Relaxed surfaces of Be3N2 (Ia-3)

Miller indices refer to the conventional cell with roughly a = 8.1 Å. A slab's termination, or an adsorbate's site, needn't be the most stable one. Unless it was free, the lattice is the bulk crystal's, which may come from another functional.

A (111) slab (120 Be and 80 N atoms), relaxed in r2SCAN:
200
Lattice="11.4757 0 0 5.7378 9.9382 0 0 0 24.3075" pbc="T T F"
Be 11.525 1.622 6.942
Be 7.118 9.085 6.942
Be 15.785 9.17 6.942
Be 2.912 1.566 7.057
Be 5.582 1.693 7.11
Be 8.664 1.739 7.057
Be 7.219 3.988 7.11
Be 4.413 4.258 7.11
Be 5.638 6.634 7.057
Be 9.935 4.016 7.196
Be 14.506 6.596 7.196
Be 9.986 9.264 7.196
N 7.154 2.341 7.311
N 4.188 2.572 7.311
N 5.871 5.025 7.311
N 0 0 7.353
N 5.686 0.025 7.445
N 8.757 0.093 7.404
N 1.44 2.308 7.404
N 8.612 4.912 7.445
N 2.916 5.002 7.445
N 7.017 7.537 7.404
N 10.149 2.393 7.459
N 11.3 4.887 7.539
N 13.069 7.342 7.539
N 10.058 7.647 7.539
N 15.805 7.593 7.459
N 8.473 9.891 7.459
Be 12.747 5.657 7.57
Be 10.001 6.009 7.57
Be 11.679 8.211 7.57
Be 7.195 0.61 7.894
Be 2.668 3.402 7.894
Be 7.35 5.926 7.894
Be 11.737 3.348 8.07
Be 8.507 8.038 8.07
Be 14.184 8.49 8.07
Be 1.397 0.833 8.269
Be 10.056 0.794 8.269
Be 5.76 8.312 8.269
Be 4.363 2.515 9.048
Be 7.116 2.521 9.048
Be 5.734 4.902 9.048
Be 5.554 0.005 9.2
Be 8.695 4.807 9.2
Be 2.965 5.126 9.2
Be 11.315 5.083 9.299
Be 12.892 7.258 9.299
Be 10.22 7.536 9.299
Be 9.973 2.671 9.371
Be 15.652 7.301 9.371
Be 8.803 9.904 9.371
N 7.048 0.889 9.692
N 2.984 3.39 9.692
N 12.898 5.65 9.746
N 7.182 5.659 9.692
N 9.919 5.882 9.746
N 11.61 8.345 9.746
N 5.738 3.313 9.79
N 11.478 3.303 9.795
N 8.597 8.284 9.795
N 14.352 8.289 9.795
N 1.559 0.736 9.907
N 4.293 0.965 9.903
N 10.058 0.982 9.907
N 8.493 3.235 9.903
N 4.427 5.738 9.903
N 5.596 8.22 9.907
Be 11.642 1.645 10.285
Be 12.988 4.021 10.313
Be 8.464 6.618 10.313
Be 7.079 8.972 10.285
Be 12.975 9.237 10.313
Be 15.706 9.26 10.285
Be 8.445 1.522 10.415
Be 2.834 1.863 10.415
Be 5.935 6.553 10.415
Be 5.762 1.723 10.547
Be 4.349 4.087 10.547
Be 7.103 4.128 10.547
Be 10.141 5.815 11.394
Be 12.845 5.875 11.394
Be 11.441 8.187 11.394
Be 4.213 0.664 11.64
Be 8.794 3.317 11.64
Be 11.303 3.397 11.552
Be 4.206 5.957 11.64
Be 14.358 8.09 11.552
Be 8.767 8.39 11.552
Be 1.492 0.679 11.713
Be 10.141 0.952 11.713
Be 5.58 8.307 11.713
N 11.603 1.724 12.061
N 12.788 4.203 12.06
N 8.722 6.7 12.06
N 7.167 8.966 12.061
N 12.917 8.973 12.06
N 15.657 9.186 12.061
N 5.611 1.589 12.247
N 2.869 1.656 12.154
N 8.607 1.656 12.154
N 7.294 4.065 12.247
N 4.308 4.285 12.247
N 10.034 4.278 12.247
N 5.738 6.625 12.154
N 11.476 6.625 12.154
N 14.23 6.551 12.247
N 10.163 9.048 12.247
Be 7.072 2.36 12.594
Be 4.246 2.633 12.594
Be 5.895 4.944 12.594
Be 13 2.649 12.667
Be 7.269 7.294 12.667
Be 14.158 9.934 12.667
Be 14.185 4.861 12.755
Be 8.593 5.161 12.755
Be 11.649 9.854 12.755
Be 11.511 5.064 12.913
Be 10.106 7.376 12.913
Be 12.81 7.436 12.913
Be 11.452 1.59 13.76
Be 15.849 9.123 13.76
Be 7.127 9.164 13.76
Be 2.904 1.449 13.893
Be 8.768 1.79 13.893
Be 5.541 6.698 13.893
Be 5.571 1.668 14.023
Be 7.246 3.991 14.023
Be 9.976 4.014 13.995
Be 4.397 4.279 14.023
Be 14.487 6.633 13.995
Be 9.964 9.23 13.995
N 8.72 0.077 14.405
N 1.445 2.348 14.405
N 7.155 2.331 14.4
N 4.179 2.576 14.4
N 5.88 5.031 14.4
N 7.049 7.513 14.405
N 0 0 14.517
N 5.735 0.01 14.512
N 2.879 4.967 14.512
N 8.6 4.962 14.512
N 10.165 2.424 14.616
N 11.342 4.906 14.561
N 13.032 7.369 14.561
N 10.053 7.601 14.561
N 15.77 7.592 14.616
N 8.492 9.861 14.616
Be 7.241 0.642 14.936
Be 2.673 3.347 14.936
Be 7.3 5.95 14.936
Be 12.731 5.715 15.008
Be 10.06 5.993 15.008
Be 11.636 8.168 15.008
Be 11.66 3.308 15.107
Be 8.511 8.125 15.107
Be 14.257 8.444 15.107
Be 1.374 0.798 15.259
Be 10.098 0.791 15.259
Be 5.741 8.349 15.259
Be 4.341 2.48 16.038
Be 7.157 2.519 16.038
Be 5.715 4.939 16.038
Be 8.768 4.761 16.237
Be 14.445 5.213 16.237
Be 11.215 9.903 16.237
Be 10.019 2.703 16.414
Be 15.601 7.325 16.414
Be 8.807 9.849 16.414
Be 11.272 5.04 16.738
Be 12.95 7.242 16.738
Be 10.204 7.594 16.738
N 7.065 0.92 16.848
N 3.002 3.36 16.848
N 12.893 5.604 16.769
N 7.146 5.658 16.848
N 9.882 5.909 16.769
N 11.652 8.364 16.769
N 4.298 1.005 16.903
N 8.457 3.22 16.903
N 11.528 3.288 16.862
N 4.459 5.714 16.903
N 8.559 8.249 16.862
N 14.34 8.339 16.862
N 1.55 0.741 16.997
N 10.059 0.972 16.997
N 5.738 3.313 16.955
N 5.605 8.226 16.997
Be 12.965 3.987 17.112
Be 8.446 6.655 17.112
Be 13.016 9.235 17.112
Be 11.632 1.62 17.198
Be 7.063 8.993 17.198
Be 15.733 9.263 17.198
Be 8.55 1.574 17.251
Be 2.826 1.747 17.251
Be 5.838 6.617 17.251
Be 5.689 1.691 17.366
Be 7.167 4.081 17.366
Be 4.358 4.166 17.366
